Relaxed surfaces of GaAlO3 (Pna21)

Miller indices refer to the conventional cell with roughly a = 5.0 Å, b = 8.6 Å, c = 9.3 Å. A slab's termination, or an adsorbate's site, needn't be the most stable one. Unless it was free, the lattice is the bulk crystal's, which may come from another functional.

A (112) slab (32 Al, 32 Ga and 96 O atoms), relaxed in r2SCAN+rVV10 with the first 62 atoms held:
160
Lattice="9.8104 0 0 -4.8714 12.4935 0 0 0 26.994" pbc="T T F"
O 5.235 5.872 11.23
O -0.405 12.385 11.278
O 0.405 6.056 11.367
Al -1.942 8.176 11.362
Ga 0.193 10.627 11.441
Al 4.41 4.177 11.567
Ga 5.566 10.442 11.64
Ga 2.761 0.549 11.73
O 6.192 8.602 11.708
O 8.591 2.312 11.754
O 1.347 8.783 11.805
O 3.669 2.404 11.947
Ga 2.11 6.553 11.99
O 2.086 11.281 12.13
O 2.878 4.874 12.226
O 7.672 4.918 12.179
Al 5.226 7.281 12.322
O -2.804 11.395 12.342
Al -0.355 0.932 12.432
Ga 1.775 3.377 12.518
Al 2.931 9.55 12.505
Ga 7.148 3.192 12.717
O 1.302 1.449 12.825
O 6.048 1.512 12.757
O 3.57 7.709 12.81
Ga -0.614 5.691 12.916
O -1.176 7.646 12.878
O -0.331 10.213 13.201
O 4.463 10.257 13.154
O 5.255 3.925 13.32
Al 6.813 0.037 13.393
O 0.334 4.145 13.418
Al 0.424 8.602 13.522
Al 4.447 2.223 13.665
O 6.091 6.702 13.747
O 8.49 0.412 13.793
O 1.202 6.902 13.825
Ga -1.855 11.002 13.92
O 3.524 0.522 13.967
O 2.106 9.334 14.22
O 2.765 2.97 14.345
O -2.874 9.483 14.394
O 7.746 3.154 14.482
Al 5.399 5.274 14.477
Ga -2.277 7.725 14.557
Al 1.94 1.275 14.683
O 3.722 5.7 14.823
Ga 3.097 7.54 14.756
Ga 5.231 10.14 14.845
O -1.123 5.881 14.92
O 1.25 11.903 14.869
Ga -0.36 3.651 15.106
O -3.671 11.995 15.063
O -0.384 8.379 15.245
O 0.408 1.972 15.342
O 5.202 2.016 15.295
Al 2.757 4.379 15.438
O 4.537 8.492 15.457
Al 2.115 10.523 15.548
Ga 9.115 0.475 15.634
Al 0.462 6.648 15.62
Ga 4.679 0.29 15.833
O -0.355 3.135 6.695
O 0.23 9.575 7.124
O 1.474 12.419 7.39
Al 0.651 1.993 7.514
O -1.473 6.264 7.591
Al -0.533 8.151 7.635
O 1.243 0.32 7.67
Ga -1.352 4.272 7.661
O 6.95 2.938 7.917
O 2.262 2.592 8.025
Al 0.622 11.035 7.986
O -2.157 8.677 8.126
O 2.944 8.883 8.2
Ga 7.355 1.068 8.3
O -1.115 11.554 8.443
Ga 3.012 0.835 8.545
O 1.003 4.978 8.511
Al 6.925 7.056 8.541
Ga 5.423 3.476 8.837
O 3.849 11.541 8.822
O 6.07 5.35 8.853
O 5.299 7.765 8.854
Ga 4.417 9.592 8.924
O -0.494 1.683 8.976
O 4.604 1.805 9.141
O 0.338 7.705 9.075
Al -2.058 10.189 9.088
Al 2.117 3.876 9.209
Al -4.427 12.379 9.31
Ga 4.315 6.352 9.527
O 3.786 4.424 9.601
Ga -0.016 5.985 9.599
Ga 1.868 8.613 9.635
O -3.749 10.537 9.56
O -1.327 4.37 9.659
O 1.278 10.555 9.726
O 1.967 0.613 10.082
O 7.038 0.682 10.114
O -2.109 6.816 10.224
Al -0.491 2.909 10.283
O 2.772 7.007 10.274
Al 2.886 11.501 10.386
Al 6.971 5.143 10.542
O -1.263 9.61 10.592
O 1.194 3.299 10.66
Ga 5.468 1.347 10.786
O 5.973 3.451 10.785
O 3.723 9.789 10.8
O 4.61 12.223 11.136
O -1.296 11.098 15.931
Ga 6.732 2.798 16.015
O 1.101 4.799 15.96
O 6.171 4.844 15.96
O 3.765 11.057 15.954
O 2.017 7.343 16.293
O -2.845 7.339 16.379
O 2.816 1.02 16.464
O 7.639 1.186 16.452
Al -0.462 9.617 16.493
Al -2.018 5.708 16.6
O -1.404 3.919 16.793
O 3.569 3.829 16.948
O 1.171 10.091 16.91
Al -2.978 11.945 16.882
Ga 5.354 7.995 17.144
O -3.815 10.26 17.171
O -0.426 6.391 17.332
O 0.232 0.237 17.608
O 5.335 0.227 17.604
Ga 5.112 4.727 17.562
Al 3.024 2.308 17.732
Al 4.276 10.704 17.695
O 4.448 6.43 17.815
O 1.367 2.806 17.932
O 6.09 3.141 17.897
Ga 0.74 4.646 17.989
Ga 2.776 7.409 18.042
O -0.931 8.981 18.042
O 3.933 8.968 17.989
Ga 7.072 0.547 18.092
Al -0.049 1.921 18.443
Al 7.724 3.618 18.526
O 7.02 5.403 18.466
Ga -2.502 9.747 18.542
O 2.907 11.383 18.607
O -2.236 11.561 18.565
O 1.625 6.042 18.787
Ga 1.379 10.259 18.839
Al 0.211 7.301 18.866
O 8.066 1.795 18.994
O 6.364 8.251 19.026
O 1.532 8.47 19.104
Ga -0.687 12.485 19.125
O 3.599 1.675 19.218
O -0.449 3.788 19.159
Al -2.442 6.881 19.314
O 0.341 11.25 19.923
O -0.975 7.017 20.081

A (001) slab (16 Al, 16 Ga and 48 O atoms), relaxed in r2SCAN+rVV10 with the first 40 atoms held:
80
Lattice="4.9221 0 0 0 8.4863 0 0 0 31.4649" pbc="T T F"
Al 3.307 1.308 11.541
Al 0.846 2.935 11.541
O 0.037 1.466 12.089
O 2.498 2.777 12.089
O 4.88 4.335 12.187
O 2.419 8.394 12.187
O 2.574 5.735 12.288
O 0.113 6.995 12.288
Al 0.916 5.629 13.326
Al 3.377 7.1 13.326
Ga 0.851 0.271 13.389
Ga 3.312 3.972 13.389
O 1.691 4.307 14.286
O 4.211 5.639 14.337
O 1.75 7.09 14.337
O 4.152 8.422 14.286
O 1.691 1.448 14.564
O 4.152 2.795 14.564
Ga 3.398 1.261 15.353
Ga 0.937 2.983 15.353
Al 4.076 5.551 16.112
Al 1.615 7.178 16.112
O 2.424 5.709 16.659
O 4.886 7.02 16.659
O 2.503 0.092 16.758
O 0.042 4.151 16.758
O 4.809 1.492 16.859
O 2.348 2.751 16.859
Al 1.545 1.386 17.897
Al 4.006 2.857 17.897
Ga 1.61 4.514 17.96
Ga 4.071 8.215 17.96
O 0.77 0.064 18.857
O 3.172 1.396 18.908
O 0.711 2.847 18.908
O 3.231 4.179 18.857
O 0.77 5.692 19.135
O 3.231 7.038 19.135
Ga 3.985 5.504 19.924
Ga 1.524 7.226 19.924
O 2.197 5.744 7.538
O 4.658 6.985 7.538
O 2.398 0.118 7.598
O 4.859 4.125 7.598
O 4.86 1.411 7.853
O 2.399 2.832 7.853
Al 3.861 5.489 7.905
Al 1.4 7.241 7.905
Al 1.575 1.42 8.607
Al 4.036 2.823 8.607
Ga 1.503 4.305 8.633
Ga 3.964 8.424 8.633
O 3.317 4.414 9.526
O 0.856 8.315 9.526
O 3.147 1.405 9.808
O 0.686 2.838 9.808
O 0.81 5.658 9.948
O 3.271 7.072 9.948
Ga 4.042 5.556 10.791
Ga 1.581 7.174 10.791
Al 3.324 1.317 20.674
Al 0.863 2.926 20.674
O 4.891 4.298 21.337
O 2.43 8.432 21.337
O 0.02 1.501 21.371
O 2.481 2.742 21.371
O 2.524 5.694 21.372
O 0.063 7.036 21.372
Ga 0.819 0.061 22.504
Ga 3.28 4.183 22.504
Al 0.821 5.727 22.547
Al 3.282 7.003 22.547
O 4.149 5.625 23.379
O 1.688 7.104 23.379
O 1.654 4.385 23.493
O 4.115 8.344 23.493
O 1.426 1.336 24.002
O 3.887 2.907 24.002
Ga 3.215 1.225 24.08
Ga 0.754 3.019 24.08

A (010) slab (24 Al, 24 Ga and 72 O atoms), relaxed in r2SCAN+rVV10 with the first 46 atoms held:
120
Lattice="4.9221 0 0 0 9.1419 0 0 0 39.583" pbc="T T F"
Ga 4.071 4.572 15.278
O 2.419 1.203 15.456
O 4.152 8.247 15.484
O 0.77 3.676 15.613
O 2.503 5.774 15.641
Ga 0.851 0.001 15.819
Ga 3.398 7.179 16.809
Al 3.307 1.85 16.856
O 3.172 3.625 16.945
Al 1.545 4.636 16.934
O 0.037 1.302 17.014
O 4.809 5.674 17.04
O 1.691 7.968 16.997
O 2.498 1.302 18.326
O 2.348 5.674 18.3
O 4.152 7.968 18.343
O 0.711 3.625 18.395
Al 4.006 4.636 18.406
Al 0.846 1.85 18.483
Ga 0.937 7.179 18.531
Ga 3.312 0.001 19.521
O 3.231 3.676 19.727
O 0.042 5.774 19.699
O 4.88 1.203 19.884
O 1.691 8.247 19.856
Ga 1.61 4.572 20.062
Ga 3.985 2.609 21.052
Al 4.076 6.421 21.1
Al 0.916 0.065 21.177
O 0.77 3.397 21.24
O 4.211 8.196 21.188
O 2.574 1.103 21.283
O 2.424 5.873 21.258
O 0.113 1.103 22.543
Al 3.377 0.065 22.649
O 3.231 3.397 22.586
O 4.886 5.873 22.569
O 1.75 8.196 22.638
Al 1.615 6.421 22.727
Ga 1.524 2.609 22.774
Ga 4.071 4.572 23.764
O 2.419 1.203 23.943
O 4.152 8.247 23.97
O 0.77 3.676 24.099
O 2.503 5.774 24.127
Ga 0.851 0.001 24.305
O 4.587 8.126 6.751
O 2.272 1.171 6.918
Ga 0.996 0.021 7.345
Ga 3.755 7.404 8.144
Al 3.155 1.889 8.195
O 4.84 1.371 8.429
O 2.883 3.678 8.399
O 1.937 7.742 8.368
O 4.847 5.652 8.576
Al 1.421 4.622 8.739
O 2.43 1.274 9.76
O 4.333 8.044 9.8
Al 0.763 1.8 9.909
O 0.54 3.562 9.877
Al 3.907 4.629 9.884
O 2.312 5.64 9.928
Ga 1.074 7.167 10.003
Ga 3.342 0.033 10.951
O 3.152 3.658 11.235
O 0.029 5.757 11.226
O 1.761 8.252 11.341
O 4.867 1.2 11.372
Ga 1.585 4.601 11.684
Ga 3.947 2.609 12.551
Al 4.086 6.434 12.615
Al 0.934 0.068 12.667
O 4.238 8.202 12.682
O 2.569 1.116 12.799
O 0.729 3.386 12.77
O 2.431 5.895 12.803
O 0.115 1.098 14.049
Al 3.39 0.067 14.148
O 3.211 3.409 14.095
O 4.889 5.879 14.089
O 1.759 8.206 14.143
Ga 1.513 2.593 14.293
Al 1.611 6.441 14.263
Al 3.311 1.87 25.32
Ga 3.409 7.164 25.29
O 3.163 3.635 25.44
Al 1.532 4.638 25.435
O 0.033 1.308 25.494
O 4.807 5.668 25.535
O 1.711 7.98 25.489
O 2.491 1.324 26.78
O 2.353 5.687 26.784
O 4.193 7.957 26.813
O 0.684 3.631 26.901
Al 3.988 4.639 26.917
Al 0.836 1.863 26.968
Ga 0.975 7.18 27.032
Ga 3.337 0.03 27.899
O 3.161 3.681 28.242
O 0.055 5.771 28.211
O 1.77 8.229 28.348
O 4.894 1.186 28.357
Ga 1.58 4.604 28.632
Ga 3.848 2.596 29.58
Al 1.015 0.058 29.699
O 2.61 1.069 29.655
Al 4.159 6.371 29.674
O 4.382 8.133 29.706
O 0.589 3.473 29.783
O 2.492 5.844 29.823
Al 3.501 0.051 30.844
O 0.075 1.081 31.007
O 2.985 3.171 31.215
O 0.082 5.942 31.154
O 2.039 8.249 31.184
Ga 1.167 2.833 31.439
Al 1.767 6.46 31.388
Ga 3.926 4.592 32.238
O 2.65 5.742 32.665
O 0.336 3.556 32.832

A (112) slab (48 Al, 48 Ga and 144 O atoms), relaxed in r2SCAN+rVV10 with the first 80 atoms held:
240
Lattice="9.8104 0 0 -4.8714 12.4935 0 0 0 33.2251" pbc="T T F"
Al 0.424 8.602 13.522
Al 4.447 2.223 13.665
O 6.091 6.702 13.747
O 8.49 0.412 13.793
O 1.202 6.902 13.825
Ga -1.855 11.002 13.92
O 3.524 0.522 13.967
O 2.106 9.334 14.22
O 2.765 2.97 14.345
O -2.874 9.483 14.394
O 7.746 3.154 14.482
Al 5.399 5.274 14.477
Ga -2.277 7.725 14.557
Al 1.94 1.275 14.683
O 3.722 5.7 14.823
Ga 3.097 7.54 14.756
Ga 5.231 10.14 14.845
O -1.123 5.881 14.92
O 1.25 11.903 14.869
Ga -0.36 3.651 15.106
O -3.671 11.995 15.063
O -0.384 8.379 15.245
O 0.408 1.972 15.342
O 5.202 2.016 15.295
Al 2.757 4.379 15.438
O 4.537 8.492 15.457
Al 2.115 10.523 15.548
Ga 9.115 0.475 15.634
Al 0.462 6.648 15.62
Ga 4.679 0.29 15.833
O 1.1 4.807 15.926
O 3.771 11.041 15.94
O -1.293 11.104 15.873
Ga 6.726 2.789 16.031
O 6.165 4.744 15.994
O -2.8 7.311 16.317
O 1.994 7.355 16.269
O 2.786 1.023 16.435
O 7.675 1.243 16.534
Al -0.528 9.628 16.508
Al -2.046 5.7 16.638
Al -2.893 11.814 16.781
O 3.622 3.8 16.862
O -1.268 3.999 16.94
O 1.149 10.004 16.909
Ga 5.486 8.1 17.035
O -3.816 10.113 17.083
O -0.364 6.432 17.336
O 0.296 0.068 17.461
O 4.467 6.581 17.509
O 5.276 0.252 17.598
Al 2.929 2.372 17.593
Ga 5.064 4.823 17.672
Al 4.41 10.866 17.798
O 1.253 2.797 17.939
Ga 0.627 4.638 17.871
O 6.218 2.979 18.036
Ga 2.761 7.238 17.961
O -1.22 9.001 17.985
Ga 6.981 0.749 18.221
O 3.669 9.093 18.178
O 6.957 5.477 18.361
O -2.139 11.608 18.41
O 2.878 11.564 18.457
Al 0.287 1.477 18.553
O 2.067 5.59 18.573
Al 7.803 3.746 18.736
Al -0.355 7.621 18.663
Ga 1.775 10.067 18.749
Ga -2.662 9.882 18.948
O 8.441 1.905 19.041
O 6.048 8.202 18.988
O 3.695 1.842 19.109
O 1.302 8.138 19.056
Ga -0.614 12.38 19.147
O 4.541 4.409 19.432
O -0.476 4.453 19.385
Al 6.813 6.726 19.624
O 5.255 10.615 19.551
O 0.334 10.834 19.65
O -0.382 3.158 6.696
O 0.21 9.543 7.131
O 1.453 12.417 7.373
Al 0.621 2.011 7.51
O -1.507 6.284 7.567
Al -0.578 8.114 7.62
O 1.223 0.34 7.654
Ga -1.358 4.301 7.673
O 6.918 2.962 7.92
Al 0.592 11.033 7.948
O 2.231 2.612 8.02
O -2.191 8.679 8.103
O 2.978 8.909 8.095
Ga 7.28 1.099 8.302
O -1.135 11.565 8.405
Ga 2.989 0.855 8.538
O 0.948 4.997 8.53
Al 6.901 7.061 8.548
O 3.827 11.544 8.812
Ga 5.398 3.496 8.861
O 6.059 5.38 8.875
O 5.286 7.784 8.876
Ga 4.421 9.602 8.898
O -0.523 1.685 8.972
Al -2.083 10.2 9.038
O 4.581 1.808 9.129
O 0.311 7.692 9.064
Al 2.096 3.906 9.196
Al -4.453 12.391 9.282
Ga 1.875 8.587 9.476
O -3.765 10.554 9.526
O 3.766 4.453 9.577
Ga 4.321 6.361 9.56
O -1.352 4.375 9.673
Ga -0.051 5.989 9.663
O 1.281 10.515 9.683
O 1.94 0.611 10.073
O 6.977 0.681 10.112
O -2.091 6.822 10.226
O 2.747 7.041 10.233
Al -0.512 2.909 10.277
Al 2.861 11.509 10.361
O -1.269 9.619 10.529
O 1.179 3.295 10.638
Al 6.945 5.152 10.572
Ga 5.385 1.341 10.806
O 5.95 3.485 10.771
O 3.71 9.793 10.785
O 4.591 12.22 11.124
O 5.223 5.915 11.269
Al -1.938 8.221 11.337
O -0.458 12.335 11.273
O 0.405 6.022 11.423
Ga 0.202 10.561 11.353
Al 4.392 4.194 11.601
Ga 5.5 10.454 11.608
Ga 2.707 0.49 11.731
O 6.182 8.614 11.668
O 8.614 2.307 11.769
O 1.332 8.739 11.844
O 3.718 2.407 11.913
Ga 2.09 6.636 11.971
O 2.06 11.278 12.1
O 2.859 4.901 12.19
O 7.656 4.893 12.199
Al -0.337 0.906 12.431
Al 5.232 7.333 12.362
O -2.849 11.358 12.358
Ga 1.749 3.397 12.472
Al 2.907 9.55 12.486
O 6.051 1.516 12.745
Ga 7.181 3.154 12.729
O 1.314 1.456 12.831
O 3.566 7.703 12.814
Ga -0.631 5.692 12.941
O -1.2 7.644 12.868
O -0.353 10.202 13.158
O 4.444 10.241 13.178
O 5.262 3.93 13.308
Al 6.812 0.02 13.373
O 0.328 4.14 13.424
Al 5.285 2.778 19.742
Al 4.451 8.916 19.895
O 1.153 0.912 19.975
O -1.309 7.076 20.013
O 6.091 1.09 20.079
Ga 3.033 5.201 20.17
O 3.508 7.195 20.236
O 6.98 3.519 20.445
O 2.782 9.655 20.618
O 2.009 3.687 20.664
O -2.055 9.802 20.668
Al -4.454 11.986 20.664
Ga 2.584 1.911 20.83
Ga 7.935 1.715 20.999
Al 1.961 7.981 20.96
O 3.736 0.1 21.142
Ga 0.288 4.257 21.064
O 6.099 6.101 21.075
O 3.695 12.355 21.12
Ga -0.364 10.339 21.327
O 1.144 6.24 21.401
O 4.495 2.551 21.472
O 5.186 8.704 21.527
O 0.433 8.689 21.608
O -0.355 2.591 21.673
Al 6.979 4.732 21.724
Ga -0.626 7.151 21.813
Al 2.739 11.024 21.762
Al 5.333 0.818 21.917
Ga 4.655 6.967 22.072
O -1.165 5.204 22.154
O 3.576 5.281 22.155
Ga -3.068 9.462 22.211
O -3.653 11.536 22.15
O 1.083 11.469 22.235
O 2.033 1.524 22.637
O 6.879 1.531 22.554
O -2.134 7.84 22.635
Al 4.421 3.801 22.713
O 2.824 7.702 22.744
Al -2.035 12.374 22.817
O -1.424 10.592 22.996
O 6.056 4.283 23.106
Al 1.865 6.149 23.175
O 3.557 10.497 23.254
Ga 0.414 2.154 23.398
O 1.058 4.441 23.421
O 4.426 0.567 23.578
O 5.342 6.896 23.829
Ga 5.128 11.399 23.771
Al -0.669 4.867 23.906
O 0.241 6.912 23.895
Al 3.038 8.97 24.033
O 9.318 0.598 24.069
O -3.719 9.799 24.084
O -1.008 3.135 24.21
O 1.379 9.469 24.237
Ga 7.649 1.578 24.294
O 3.958 3.165 24.266
Ga -2.719 7.21 24.273
Ga 0.741 11.306 24.264
Al -0.052 8.577 24.698
Al -2.101 10.273 24.732
O -2.807 12.06 24.688
Ga 2.378 3.916 24.773
O -2.028 5.556 24.813
O 2.654 5.729 24.815
O 6.483 0.223 25.037
Ga 6.261 4.435 25.043
Al 5.071 1.493 25.1
O -1.759 8.462 25.203
O 1.43 2.42 25.256
O 6.405 2.65 25.331
Ga 4.212 6.647 25.373
O -0.478 10.459 25.389
Al 2.422 1.04 25.542
O 3.633 8.328 25.503
O 5.231 5.402 26.153
O 3.886 1.195 26.312

A (011) slab (16 Al, 16 Ga and 48 O atoms), relaxed in r2SCAN+rVV10 with the first 34 atoms held:
80
Lattice="4.9221 0 0 0 12.4736 0 0 0 25.9783" pbc="T T F"
Ga 3.398 5.193 10.672
Ga 3.985 11.43 10.672
O 2.503 3.368 10.771
O 4.88 9.605 10.771
O 3.231 0.578 11.26
Ga 4.071 2.24 11.323
O 4.152 6.815 11.26
Ga 3.312 8.477 11.323
Ga 1.524 0.128 11.934
O 4.809 4.247 11.865
Ga 0.937 6.364 11.934
O 2.574 10.484 11.865
O 0.77 1.811 12.179
O 1.691 8.048 12.179
Al 1.545 3.414 12.494
Al 0.916 9.651 12.494
O 2.348 5.104 12.789
O 0.113 11.341 12.789
O 3.172 2.68 13.19
O 4.211 8.917 13.19
Al 4.006 4.415 13.573
Al 3.377 10.651 13.573
O 0.042 6.13 13.746
O 2.419 12.366 13.746
Al 3.307 1.319 14.333
O 0.711 3.667 14.253
Al 4.076 7.556 14.333
O 1.75 9.904 14.253
O 0.037 1.025 14.821
Ga 1.61 5.495 14.83
O 2.424 7.262 14.821
Ga 0.851 11.732 14.83
O 3.231 4.611 15.194
O 4.152 10.847 15.194
O 3.929 3.277 6.998
O 3.454 9.514 6.998
O 4.759 0.251 7.476
O 2.624 6.488 7.476
Al 3.263 4.736 7.633
Al 4.12 10.972 7.633
Al 3.993 1.818 7.926
Al 3.39 8.055 7.926
O 1.681 4.268 8.237
O 0.78 10.505 8.237
O 2.299 1.491 8.479
O 0.162 7.728 8.479
Ga 1.006 6.025 8.656
Ga 1.455 12.261 8.656
O 4.272 5.139 9.041
O 3.111 11.375 9.041
Al 1.521 2.883 9.268
Al 0.94 9.12 9.268
O 4.803 2.315 9.528
O 2.58 8.552 9.528
O 1.741 5.958 10.352
O 0.72 12.195 10.352
Al 0.894 2.407 15.453
Al 1.567 8.644 15.453
O 2.524 1.862 15.8
O 4.859 8.098 15.8
O 0.741 5.529 16.542
O 1.72 11.766 16.542
Ga 3.969 4.793 16.904
Ga 3.414 11.03 16.904
O 0.172 2.846 17.003
O 2.289 9.083 17.003
Ga 3.398 1.816 17.473
Ga 3.985 8.053 17.473
O 4.185 0.152 17.744
O 3.198 6.389 17.744
O 2.936 3.61 17.912
O 4.447 9.847 17.912
Ga 1.406 6.103 18.243
Ga 1.055 12.34 18.243
Al 1.293 3.226 18.401
Al 1.168 9.463 18.401
O 1.792 1.512 18.656
O 0.669 7.749 18.656
O 0.717 4.676 19.121
O 1.744 10.913 19.121

A (120) slab (32 Al, 32 Ga and 96 O atoms), relaxed in r2SCAN+rVV10 with the first 80 atoms held:
160
Lattice="9.1419 0 0 0 12.9971 0 0 0 28.8207" pbc="T T F"
O 7.938 0.866 11.239
Ga 6.533 9.434 11.237
Al 2.721 9.534 11.261
O 0.946 9.693 11.282
Ga 6.533 12.422 11.54
O 3.468 3.71 11.6
Al 2.721 12.46 11.635
O 7.84 3.806 11.717
O 5.466 7.997 11.748
O 0.946 12.504 11.79
Ga 9.141 7.924 11.957
O 5.745 10.849 12.209
O 0.895 2.196 12.349
O 3.468 6.397 12.253
O 7.84 6.527 12.331
Al 9.077 10.919 12.352
Ga 4.57 2 12.453
O 7.938 9.348 12.706
O 5.745 0.595 12.797
Al 9.077 0.747 12.845
Al 4.506 4.896 12.762
O 1.174 5.048 12.81
O 3.368 9.292 12.901
Ga 9.141 3.643 13.154
O 5.466 3.447 13.258
Al 4.506 7.721 13.255
O 3.269 12.114 13.276
O 1.174 7.791 13.398
O 8.039 12.243 13.354
Ga 4.57 10.717 13.65
O 5.517 6.136 13.817
O 3.269 1.837 13.89
O 0.895 10.643 13.859
O 8.039 1.933 14.007
Al 7.292 6.18 13.972
Ga 1.962 6.218 14.067
O 5.517 8.947 14.325
Al 7.292 9.107 14.346
O 3.368 4.778 14.368
Ga 1.962 9.207 14.37
Ga 6.533 0.165 14.451
Al 2.721 0.265 14.474
O 0.946 0.424 14.495
O 7.938 4.594 14.453
Al 2.721 3.191 14.849
Ga 6.533 3.153 14.753
O 3.468 7.438 14.814
O 7.84 7.534 14.931
O 0.946 3.235 15.004
O 5.466 11.725 14.962
Ga 9.141 11.652 15.171
O 5.745 1.58 15.423
O 3.468 10.125 15.467
O 7.84 10.255 15.545
Al 9.077 1.65 15.566
O 0.895 5.924 15.563
Ga 4.57 5.728 15.667
O 7.938 0.079 15.92
O 5.745 4.323 16.01
Al 4.506 8.624 15.976
O 1.174 8.776 16.024
O 3.368 0.023 16.115
Al 9.077 4.475 16.058
Ga 9.141 7.371 16.368
O 3.269 2.845 16.49
O 5.466 7.175 16.471
Al 4.506 11.449 16.469
O 8.039 2.974 16.568
O 1.174 11.519 16.611
Ga 4.57 1.448 16.864
O 5.517 9.864 17.031
O 0.895 1.374 17.073
O 3.269 5.565 17.104
O 8.039 5.661 17.221
Al 7.292 9.908 17.186
Ga 1.962 9.946 17.281
O 5.517 12.675 17.539
O 3.368 8.506 17.582
Al 7.292 12.835 17.56
Ga 1.962 12.935 17.584
O 1.805 0.588 6.953
O 2.978 7.166 7.507
O 1.726 3.876 7.599
Ga 2.062 2.09 7.923
Ga 2.194 12.056 7.888
Al 2.339 5.618 7.967
O 3.072 10.36 7.992
O 0.633 6.018 8.144
Al 2.562 8.653 8.295
O 0.777 8.762 8.612
O 3.725 12.776 8.663
Ga 9.089 4.386 8.798
O 0.625 11.567 8.924
O 3.659 2.56 9.007
O 7.946 3 9.006
Al 9.039 7.225 9.259
Ga 4.578 11.175 9.277
O 3.454 5.45 9.532
Al 4.511 1.063 9.649
O 1.197 1.344 9.564
O 7.849 5.842 9.564
O 5.776 9.887 9.57
Al 9.123 9.987 9.688
O 3.255 8.38 10.021
O 5.709 12.778 9.965
Al 4.41 3.903 10.063
Ga 0.066 12.918 10.064
O 1.18 4.069 10.236
O 8.062 8.543 10.238
O 5.578 2.463 10.512
Ga 4.364 6.957 10.541
Al 7.39 2.502 10.567
O 0.983 6.95 10.695
O 3.24 11.107 10.722
O 8.095 11.239 10.799
Ga 1.925 2.485 10.861
O 5.472 5.233 11.016
Al 7.274 5.392 11.112
O 3.392 1.048 11.195
Ga 1.917 5.46 11.167
O 7.963 8.323 17.626
Ga 6.488 3.911 17.654
Al 2.703 3.979 17.709
O 0.901 4.139 17.805
Ga 6.496 6.886 17.959
O 3.524 11.129 18.022
O 5.554 2.421 18.126
O 7.811 11.262 18.099
Ga 8.935 2.414 18.28
O 1.007 6.908 18.309
Al 2.819 6.869 18.254
O 3.491 0.828 18.583
O 5.75 5.302 18.585
O 7.826 0.992 18.799
Al 8.981 5.468 18.758
Ga 4.637 9.45 18.757
O 1.138 9.59 18.856
Al 4.552 12.382 19.133
Al 9.082 8.309 19.172
O 3.278 3.529 19.257
O 8.025 3.922 19.289
O 5.768 8.027 19.257
O 1.206 12.481 19.251
Ga 0.007 11.194 19.544
Al 4.468 2.147 19.562
O 3.375 6.371 19.814
O 8.23 6.811 19.814
O 5.196 10.801 19.897
Ga 4.519 4.985 20.023
O 5.348 0.609 20.209
O 8.296 9.592 20.158
Al 7.133 0.719 20.526
O 5.204 3.353 20.677
O 7.643 12.008 20.829
Al 6.91 3.753 20.853
Ga 6.632 7.281 20.897
Ga 6.765 10.312 20.933
O 6.297 5.495 21.222
O 7.549 2.205 21.314
O 6.376 8.783 21.868
